Relaxed structures from a DFT study of interstitial H in amorphous In-Ga-Zn oxide (In:Ga:Zn = 1:3:2)

They can include metastable forms and reference structures, such as a clean host or a free molecule. Learned potentials proposed many of the starting structures, and made any amorphous part.

A periodic cell (Ga36HIn12O96Zn24, charge -1), relaxed in r2SCAN:
169
Lattice="12.9295 0 0 0 12.9295 0 0 0 12.9295" pbc="T T T"
Ga 1.004 7.886 0
Ga 3.981 6.613 0.083
O 1.784 11.482 0.105
O 6.81 1.927 0.479
O 2.086 2.059 0.525
Ga 3.884 1.973 0.648
O 0.289 6.309 0.626
O 5.425 7.566 0.705
O 4.674 10.476 0.776
In 8.487 3.379 0.878
O 4.257 0.184 0.958
O 6.045 4.997 0.958
In 11.235 6.209 1.237
Ga 7.184 6.488 1.209
O 3.156 5.645 1.429
Ga 10.994 9.812 1.425
O 1.435 8.815 1.56
O 0.262 0.661 1.706
Ga 1.317 10.664 1.702
O 7.242 12.176 1.717
O 10.317 12.563 1.67
O 8.516 5.113 2.045
O 10.744 8.033 2.041
Ga 6.873 1.058 2.09
O 4.318 2.971 2.149
Ga 4.641 4.769 2.116
Zn 1.279 5.328 2.061
O 9.281 10.022 2.146
O 12.409 10.854 2.051
Ga 1.316 2.069 2.208
In 4.98 11.691 2.514
Ga 8.887 11.739 2.502
O 8.388 1.996 2.555
O 7.357 7.741 2.562
Ga 11.907 12.726 2.648
O 0.585 3.641 2.675
O 2.657 11.427 2.782
O 11.239 5.232 3.099
Ga 9.05 8.342 3.093
Ga 2.029 8.061 3.215
O 3.816 8.391 3.392
O 5.65 0.698 3.458
Zn 5.562 7.644 3.481
O 5.23 5.651 3.57
O 1.007 6.578 3.63
O 11.22 1.328 3.723
O 2.298 1.382 3.685
Ga 9.349 5.086 3.7
Zn 11.909 3.408 3.791
Zn 4.094 2.027 3.853
Ga 1.866 12.537 4.024
Ga 9.391 1.551 4.063
O 5.433 10.655 4.22
O 9.104 12.463 4.158
O 9.454 6.862 4.274
O 0.024 12.449 4.281
Zn 11.988 6.517 4.389
O 1.55 9.428 4.368
O 9.885 3.491 4.546
O 8.92 9.427 4.668
In 3.574 9.908 4.928
Zn 6.974 9.84 5.128
In 5.795 4.638 5.206
H 3.108 6.48 5.168
Zn 6.295 1.176 5.342
O 7.86 4.912 5.251
O 6.377 7.959 5.293
O 8.13 1.714 5.448
O 5.019 2.743 5.376
Ga 12.124 0.776 5.453
O 2.78 11.927 5.512
O 12.463 2.67 5.621
Ga 1.727 5.903 5.639
Zn 7.962 6.898 5.572
O 11.683 8.006 5.676
O 12.8 5.347 5.833
Zn 0.423 9.025 5.795
Ga 9.457 11.699 5.833
Ga 10.03 8.767 6.009
Ga 8.546 3.371 6.157
O 10.606 0.183 6.336
O 2.389 4.253 6.286
O 7.711 11.219 6.329
O 3.876 8.991 6.745
O 10.475 10.413 6.713
O 0.593 0.574 6.794
In 1.347 2.564 6.841
Ga 11.699 3.969 6.81
O 5.209 5.562 6.929
O 1.234 7.39 6.868
Zn 5.174 7.59 6.852
Ga 1.566 11.933 6.915
O 8.969 7.692 7.058
O 0.521 10.461 7.083
O 5.928 0.511 7.157
O 10.011 3.039 7.307
Zn 3.965 3.945 7.347
O 10.749 5.447 7.431
O 7.301 3.479 7.626
In 12.281 6.796 7.568
Zn 4.056 0.469 7.731
Zn 9.948 1.194 7.841
Ga 7.038 12.049 7.78
O 3.103 2.159 7.913
Zn 2.507 8.369 7.929
O 12.9 3.429 8.221
O 2.771 12.075 8.289
O 6.293 7.727 8.423
In 11.822 10.46 8.378
Zn 6.46 1.995 8.549
Zn 6.432 5.11 8.456
O 8.519 12.85 8.525
Zn 9.516 4.566 8.577
Ga 8.124 7.599 8.662
O 11.841 8.422 8.812
O 6.035 11.119 9.018
O 4.817 4.132 9.189
O 8.139 5.814 9.294
O 3.331 7.025 9.324
O 4.825 0.937 9.588
O 10.696 0.956 9.632
O 2.305 9.471 9.568
O 12.787 6.04 9.687
Zn 6.267 9.244 9.658
Ga 0.398 4.294 9.816
Ga 2.074 11.293 9.818
O 0.249 11.573 9.808
O 8.203 8.895 9.938
O 10.551 10.908 9.934
Ga 3.644 5.362 9.97
Ga 9.536 12.409 10.028
In 3.207 2.245 10.122
O 2.23 4.149 10.084
In 12.664 0.86 10.222
Ga 5.097 12.137 10.197
O 7.213 1.836 10.305
O 10.024 3.983 10.353
Ga 12.052 7.6 10.463
Ga 3.341 8.383 10.592
O 1.724 0.907 10.738
Zn 8.799 2.549 10.882
O 3.525 11.586 10.973
O 12.675 3.052 11.066
O 4.985 9.04 11.095
O 10.416 7.259 11.201
In 9.018 5.683 11.347
Zn 11.967 10.875 11.424
O 4.482 5.555 11.593
O 0.045 8.7 11.62
Ga 6.177 1.407 11.729
O 8.918 12.628 11.723
Ga 11.122 3.505 11.826
In 9.073 8.845 11.826
O 5.937 12.517 11.784
O 4.614 2.508 11.92
O 7.742 4.082 11.928
Zn 5.84 4.293 12.048
O 12.149 12.82 12.037
O 2.705 7.681 12.197
O 9.945 2.251 12.579
O 7.372 9.838 12.592
O 10.66 9.995 12.588
Zn 7.509 11.721 12.641
O 8.183 7.036 12.692
Zn 10.422 0.331 12.811
Zn 1.024 0.418 12.775
Ga 5.692 9.187 12.826
Ga 3.612 11.704 12.817
O 10.461 4.83 12.902

A periodic cell (Ga36HIn12O96Zn24, charge -1), relaxed in HSE06:
169
Lattice="12.9295 0 0 0 12.9295 0 0 0 12.9295" pbc="T T T"
Ga 1.017 7.847 0.027
Ga 3.994 6.621 0.106
O 1.781 11.48 0.11
O 6.792 1.913 0.471
O 2.087 2.044 0.535
Ga 3.88 1.962 0.645
O 0.32 6.282 0.681
O 5.447 7.574 0.688
O 4.679 10.478 0.769
O 4.259 0.173 0.945
In 8.431 3.369 0.9
O 6.069 5.003 0.978
Ga 7.201 6.503 1.19
In 11.275 6.188 1.278
Ga 10.993 9.792 1.405
O 3.187 5.647 1.452
O 1.437 8.802 1.576
O 0.242 0.668 1.698
Ga 1.31 10.649 1.694
O 7.264 12.16 1.704
O 10.319 12.566 1.669
O 8.556 5.102 2.022
O 10.739 8.017 2.017
O 12.403 10.84 2.03
Ga 6.865 1.024 2.074
O 4.329 2.968 2.131
Ga 4.663 4.761 2.127
Zn 1.314 5.308 2.101
Ga 1.315 2.051 2.211
O 9.306 10.017 2.161
O 8.365 1.976 2.549
In 4.955 11.67 2.513
Ga 8.899 11.731 2.498
O 7.372 7.724 2.561
Ga 11.907 12.717 2.641
O 0.599 3.62 2.691
O 2.646 11.419 2.768
O 11.252 5.224 3.121
Ga 9.06 8.332 3.091
Ga 2.036 8.06 3.233
O 5.647 0.661 3.437
O 3.822 8.379 3.409
Zn 5.568 7.614 3.498
O 5.239 5.622 3.592
O 11.216 1.321 3.725
O 2.307 1.354 3.667
Ga 9.352 5.079 3.692
O 1.028 6.572 3.66
Zn 4.105 2.004 3.821
Zn 11.911 3.393 3.795
Ga 9.386 1.545 4.05
Ga 1.865 12.517 4.022
O 5.418 10.649 4.215
O 9.112 12.451 4.154
O 9.462 6.849 4.263
O 0.023 12.448 4.264
Zn 11.997 6.511 4.417
O 1.564 9.418 4.389
O 9.868 3.479 4.522
O 8.92 9.406 4.67
In 3.582 9.885 4.945
Zn 6.978 9.846 5.123
In 5.805 4.608 5.218
O 7.86 4.907 5.243
H 3.116 6.494 5.201
Zn 6.302 1.167 5.334
O 5.04 2.722 5.33
O 6.389 7.96 5.293
Ga 12.129 0.777 5.44
O 8.137 1.706 5.441
O 2.773 11.9 5.503
O 12.455 2.673 5.629
Zn 7.978 6.897 5.567
Ga 1.727 5.911 5.653
O 11.68 8.011 5.689
Zn 0.423 9.034 5.814
Ga 9.463 11.702 5.832
O 12.804 5.35 5.855
Ga 10.028 8.771 6.019
Ga 8.55 3.368 6.141
O 10.619 0.177 6.33
O 2.382 4.253 6.284
O 7.719 11.229 6.331
O 0.624 0.588 6.747
O 10.47 10.414 6.718
In 1.347 2.572 6.838
Ga 11.707 3.974 6.824
Zn 5.187 7.581 6.84
O 3.876 8.975 6.753
O 5.211 5.548 6.914
O 1.229 7.393 6.881
Ga 1.568 11.938 6.907
O 8.97 7.692 7.064
O 0.5 10.491 7.083
O 5.925 0.512 7.162
O 10.009 3.056 7.294
Zn 3.935 3.991 7.382
O 10.771 5.45 7.45
O 7.299 3.481 7.605
In 12.284 6.803 7.578
Zn 4.051 0.49 7.749
Zn 9.96 1.206 7.819
Ga 7.037 12.052 7.779
O 3.093 2.177 7.925
Zn 2.517 8.349 7.95
O 12.913 3.426 8.22
O 2.757 12.085 8.29
O 6.293 7.715 8.417
In 11.819 10.46 8.383
Zn 6.501 1.98 8.535
Zn 6.429 5.11 8.453
O 8.497 12.887 8.529
Zn 9.519 4.581 8.58
Ga 8.122 7.6 8.667
O 11.89 8.434 8.812
O 6.018 11.13 9.005
O 4.804 4.17 9.2
O 8.133 5.817 9.295
O 3.312 7.024 9.365
O 4.807 0.938 9.604
O 10.723 0.948 9.595
Zn 6.246 9.246 9.633
O 2.306 9.473 9.581
O 12.78 6.029 9.684
Ga 0.4 4.292 9.816
Ga 2.062 11.289 9.813
O 0.241 11.576 9.821
O 8.179 8.921 9.913
O 10.534 10.933 9.909
Ga 3.633 5.367 10.01
Ga 9.537 12.442 10.012
In 3.192 2.244 10.123
O 2.228 4.146 10.101
In 12.66 0.875 10.229
Ga 5.08 12.135 10.193
O 7.189 1.875 10.316
O 9.997 3.978 10.356
Ga 12.044 7.586 10.459
Ga 3.33 8.391 10.616
O 1.706 0.931 10.736
Zn 8.764 2.582 10.93
O 3.51 11.594 10.974
O 12.652 3.059 11.053
O 10.349 7.292 11.058
O 4.978 9.05 11.092
In 9.027 5.694 11.346
Zn 11.905 10.935 11.417
O 4.474 5.55 11.625
Ga 6.149 1.401 11.715
O 0.032 8.615 11.658
O 8.93 12.662 11.709
Ga 11.113 3.538 11.82
In 9.061 8.847 11.785
O 5.944 12.514 11.763
O 4.6 2.505 11.92
O 7.743 4.107 11.957
O 12.126 12.856 12.033
Zn 5.834 4.29 12.069
O 2.72 7.689 12.226
O 9.939 2.311 12.619
O 7.38 9.845 12.574
O 10.651 9.974 12.57
Zn 7.523 11.729 12.62
O 8.189 7.048 12.673
Zn 1.014 0.414 12.777
Zn 10.407 0.384 12.827
O 10.531 4.931 12.83
Ga 5.702 9.196 12.812
Ga 3.604 11.695 12.816

A periodic cell (Ga36HIn12O96Zn24, charge -1), relaxed in r2SCAN:
169
Lattice="12.9295 0 0 0 12.9295 0 0 0 12.9295" pbc="T T T"
Ga 1.056 7.777 0.039
O 1.762 11.51 0.088
Ga 4.076 6.541 0.198
O 6.789 1.938 0.494
O 2.054 2.089 0.543
Ga 3.851 1.994 0.655
O 0.378 6.255 0.812
O 5.452 7.655 0.757
O 4.657 10.474 0.75
O 4.226 0.19 0.939
In 8.469 3.383 0.932
O 5.997 5.114 1.051
Ga 7.219 6.556 1.181
In 11.288 6.182 1.313
Ga 10.999 9.8 1.373
O 3.281 5.64 1.62
O 1.409 8.818 1.565
O 10.304 12.592 1.648
O 0.247 0.656 1.696
Ga 1.294 10.681 1.667
O 7.227 12.19 1.698
O 8.56 5.168 2.015
O 10.775 8.039 2.042
O 12.393 10.858 2.02
Ga 6.832 1.065 2.108
O 4.361 2.94 2.142
O 9.309 10.037 2.132
Ga 1.296 2.053 2.232
Zn 1.407 5.256 2.176
Ga 4.768 4.748 2.39
O 7.408 7.821 2.528
In 4.969 11.709 2.478
Ga 8.879 11.751 2.47
O 8.349 1.992 2.579
Ga 11.891 12.723 2.64
O 0.584 3.62 2.751
O 2.654 11.387 2.779
Ga 9.107 8.377 3.108
O 11.233 5.235 3.168
Ga 1.943 8.081 3.195
Zn 5.667 8.299 3.244
O 5.622 0.659 3.485
O 3.763 8.247 3.451
O 11.199 1.303 3.739
O 2.304 1.355 3.683
Ga 9.29 5.1 3.728
Zn 11.873 3.381 3.834
O 1.125 6.519 3.804
Zn 4.085 2.058 3.875
O 5.464 10.36 3.989
Ga 1.866 12.516 4.016
Ga 9.367 1.524 4.078
O 9.079 12.439 4.143
O 9.415 6.89 4.293
O 0.026 12.43 4.263
O 1.52 9.416 4.384
O 9.848 3.478 4.508
Zn 12.005 6.436 4.478
H 3.652 7.036 4.532
O 8.977 9.474 4.687
In 5.486 4.889 4.85
In 3.544 9.888 4.937
O 7.753 4.876 5.138
O 3.573 6.348 5.236
O 6.319 7.933 5.181
Zn 7.005 9.759 5.242
Zn 6.255 1.298 5.369
O 4.977 2.821 5.411
Ga 12.121 0.736 5.461
O 8.117 1.695 5.469
O 2.799 11.891 5.496
O 12.459 2.631 5.638
Zn 7.854 6.817 5.558
Ga 1.77 5.863 5.65
O 11.7 7.942 5.71
Zn 0.424 8.986 5.84
Ga 9.468 11.575 5.767
O 12.801 5.288 5.911
Ga 10.022 8.665 6.021
Ga 8.492 3.396 6.105
O 10.612 0.072 6.314
O 2.417 4.237 6.272
O 7.696 11.191 6.325
Zn 5.072 7.435 6.732
O 3.894 9.004 6.747
O 10.452 10.319 6.741
O 0.618 0.547 6.773
In 1.359 2.557 6.82
O 5.403 5.415 6.847
O 1.306 7.337 6.836
Ga 11.689 3.923 6.87
Ga 1.576 11.907 6.909
O 8.893 7.623 7.016
O 0.517 10.448 7.085
O 5.918 0.52 7.151
O 10.028 3.002 7.211
Zn 4.114 3.814 7.183
O 10.759 5.405 7.533
In 12.328 6.734 7.6
Zn 4.053 0.436 7.748
Zn 9.913 1.17 7.747
O 7.496 3.427 7.756
Ga 7.023 12.047 7.76
O 3.112 2.126 7.874
Zn 2.557 8.331 7.95
O 12.925 3.357 8.253
O 6.225 7.751 8.29
O 2.769 12.025 8.293
Zn 6.453 5.004 8.43
In 11.807 10.442 8.382
Zn 9.41 4.477 8.545
O 8.451 12.916 8.531
Zn 6.555 1.92 8.565
Ga 8.036 7.567 8.625
O 11.95 8.41 8.801
O 5.995 11.127 8.98
O 4.806 4.085 9.157
O 8.077 5.809 9.303
O 3.337 6.984 9.353
O 10.726 0.935 9.527
Zn 6.166 9.229 9.534
O 4.83 0.921 9.591
O 2.298 9.406 9.603
O 12.818 6.009 9.693
Ga 0.429 4.269 9.825
Ga 2.055 11.229 9.814
O 0.232 11.544 9.828
O 8.109 8.906 9.86
O 10.491 10.917 9.908
Ga 3.689 5.322 9.983
Ga 9.529 12.462 9.994
In 3.233 2.257 10.078
O 2.249 4.141 10.125
In 12.674 0.92 10.165
Ga 5.08 12.122 10.194
O 7.182 1.869 10.366
O 9.974 3.976 10.351
Ga 12.061 7.568 10.456
Ga 3.327 8.314 10.647
O 1.72 0.945 10.719
Zn 8.741 2.606 10.955
O 10.342 7.314 11.011
O 3.504 11.572 10.961
O 12.658 3.056 11.071
O 4.975 9.027 11.061
In 9.01 5.719 11.32
Zn 11.888 11.001 11.399
O 4.509 5.537 11.633
O 0.062 8.537 11.685
In 9.06 8.892 11.705
O 8.935 12.691 11.702
Ga 6.131 1.395 11.754
Ga 11.111 3.558 11.808
O 5.922 12.501 11.783
O 4.593 2.512 11.93
O 7.734 4.136 12.013
O 12.129 12.909 12
Zn 5.83 4.265 12.152
O 2.775 7.609 12.286
O 10.676 9.99 12.534
O 9.947 2.33 12.634
O 8.176 7.092 12.645
O 7.389 9.88 12.556
Zn 7.535 11.759 12.613
Zn 1.01 0.467 12.742
Zn 10.42 0.41 12.813
O 10.541 4.963 12.819
Ga 5.706 9.224 12.759
Ga 3.592 11.709 12.799

A periodic cell (Ga36HIn12O96Zn24, charge -1), relaxed in HSE06:
169
Lattice="12.9295 0 0 0 12.9295 0 0 0 12.9295" pbc="T T T"
Ga 1.066 7.759 0.049
O 1.764 11.508 0.098
Ga 4.081 6.542 0.204
O 6.777 1.925 0.489
O 2.059 2.071 0.554
Ga 3.851 1.984 0.658
O 5.46 7.655 0.74
O 4.666 10.478 0.748
O 0.392 6.247 0.833
O 4.232 0.18 0.932
In 8.433 3.371 0.947
O 6 5.122 1.059
Ga 7.222 6.559 1.172
In 11.312 6.178 1.32
Ga 10.995 9.791 1.361
O 3.294 5.642 1.627
O 1.414 8.81 1.57
O 0.229 0.666 1.692
Ga 1.29 10.669 1.665
O 7.243 12.178 1.696
O 10.307 12.589 1.653
O 8.562 5.149 2.005
O 10.765 8.03 2.017
O 12.391 10.848 2.006
Ga 6.828 1.04 2.097
O 4.363 2.94 2.134
O 9.324 10.036 2.147
Ga 1.296 2.041 2.235
Zn 1.417 5.249 2.192
Ga 4.771 4.744 2.39
O 7.411 7.813 2.523
In 4.95 11.7 2.479
Ga 8.888 11.747 2.477
O 8.339 1.972 2.57
Ga 11.893 12.719 2.637
O 0.596 3.607 2.757
O 2.646 11.386 2.77
Ga 9.111 8.368 3.103
O 11.237 5.235 3.162
Ga 1.946 8.08 3.203
Zn 5.672 8.289 3.266
O 5.62 0.641 3.472
O 3.762 8.242 3.462
O 2.311 1.333 3.669
O 11.197 1.297 3.742
Ga 9.292 5.094 3.712
Zn 11.878 3.378 3.833
O 1.121 6.525 3.808
Zn 4.09 2.049 3.859
O 5.447 10.367 3.994
Ga 1.865 12.502 4.017
Ga 9.366 1.526 4.067
O 9.086 12.435 4.147
O 9.424 6.878 4.275
O 0.025 12.431 4.25
O 1.528 9.409 4.393
O 9.843 3.474 4.484
Zn 11.999 6.44 4.483
H 3.64 7.01 4.528
O 8.975 9.456 4.686
In 5.5 4.866 4.849
In 3.544 9.87 4.946
O 7.761 4.877 5.13
O 3.553 6.315 5.215
O 6.338 7.945 5.182
Zn 7.016 9.78 5.231
Ga 12.128 0.743 5.449
Zn 6.254 1.298 5.372
O 4.973 2.813 5.402
O 8.115 1.705 5.454
Zn 7.877 6.823 5.548
O 2.791 11.864 5.489
O 12.46 2.634 5.643
Ga 1.759 5.861 5.653
O 11.693 7.95 5.718
Zn 0.423 8.991 5.848
Ga 9.476 11.596 5.78
O 12.793 5.294 5.912
Ga 10.022 8.682 6.029
Ga 8.5 3.4 6.09
O 10.623 0.083 6.312
O 2.395 4.236 6.289
O 7.708 11.205 6.335
O 0.643 0.553 6.734
Zn 5.101 7.441 6.727
O 3.885 8.978 6.741
O 10.455 10.333 6.742
In 1.354 2.558 6.831
O 5.411 5.418 6.824
O 1.295 7.332 6.841
Ga 11.697 3.93 6.874
Ga 1.578 11.907 6.907
O 8.902 7.631 7.02
O 0.503 10.464 7.086
O 5.925 0.528 7.167
O 10.032 3.017 7.194
Zn 4.096 3.837 7.19
O 10.776 5.406 7.549
In 12.325 6.739 7.603
Zn 9.936 1.186 7.742
O 7.513 3.441 7.745
Zn 4.054 0.452 7.771
Ga 7.028 12.055 7.768
O 3.1 2.132 7.89
Zn 2.562 8.306 7.962
O 0.001 3.362 8.25
O 6.239 7.755 8.292
O 2.763 12.026 8.293
Zn 6.453 5.01 8.42
In 11.81 10.433 8.387
O 8.445 0.015 8.536
Zn 9.413 4.485 8.548
Zn 6.605 1.917 8.557
Ga 8.045 7.571 8.629
O 11.966 8.41 8.805
O 5.994 11.139 8.982
O 4.798 4.115 9.143
O 8.077 5.818 9.307
O 3.332 6.98 9.377
O 10.747 0.932 9.512
Zn 6.174 9.234 9.534
O 4.809 0.918 9.615
O 2.305 9.402 9.61
O 12.816 6.003 9.687
Ga 0.43 4.268 9.824
Ga 2.052 11.219 9.809
O 0.234 11.54 9.833
O 8.113 8.915 9.855
O 10.492 10.941 9.885
Ga 3.682 5.318 10
Ga 9.535 12.483 9.986
In 3.214 2.25 10.082
O 2.247 4.133 10.135
In 12.667 0.922 10.185
Ga 5.069 12.118 10.198
O 7.164 1.897 10.376
O 9.95 3.974 10.36
Ga 12.049 7.551 10.455
O 1.701 0.962 10.721
Ga 3.329 8.314 10.657
Zn 8.717 2.622 10.997
O 10.313 7.321 10.958
O 3.495 11.572 10.965
O 12.636 3.065 11.061
O 4.975 9.033 11.06
In 9.011 5.722 11.32
Zn 11.855 11.021 11.393
O 4.499 5.53 11.646
Ga 6.109 1.39 11.744
O 0.046 8.483 11.706
In 9.052 8.879 11.698
O 8.945 12.708 11.693
Ga 11.101 3.58 11.807
O 5.93 12.5 11.771
O 4.583 2.508 11.935
O 7.733 4.151 12.038
O 12.113 12.919 12.001
Zn 5.822 4.262 12.168
O 2.782 7.612 12.295
O 7.392 9.878 12.542
O 10.663 9.975 12.524
O 8.179 7.09 12.638
Zn 7.543 11.76 12.602
O 9.944 2.366 12.661
Zn 10.41 0.438 12.827
Zn 1.003 0.459 12.752
O 10.587 5.024 12.777
Ga 5.71 9.227 12.754
Ga 3.587 11.7 12.802
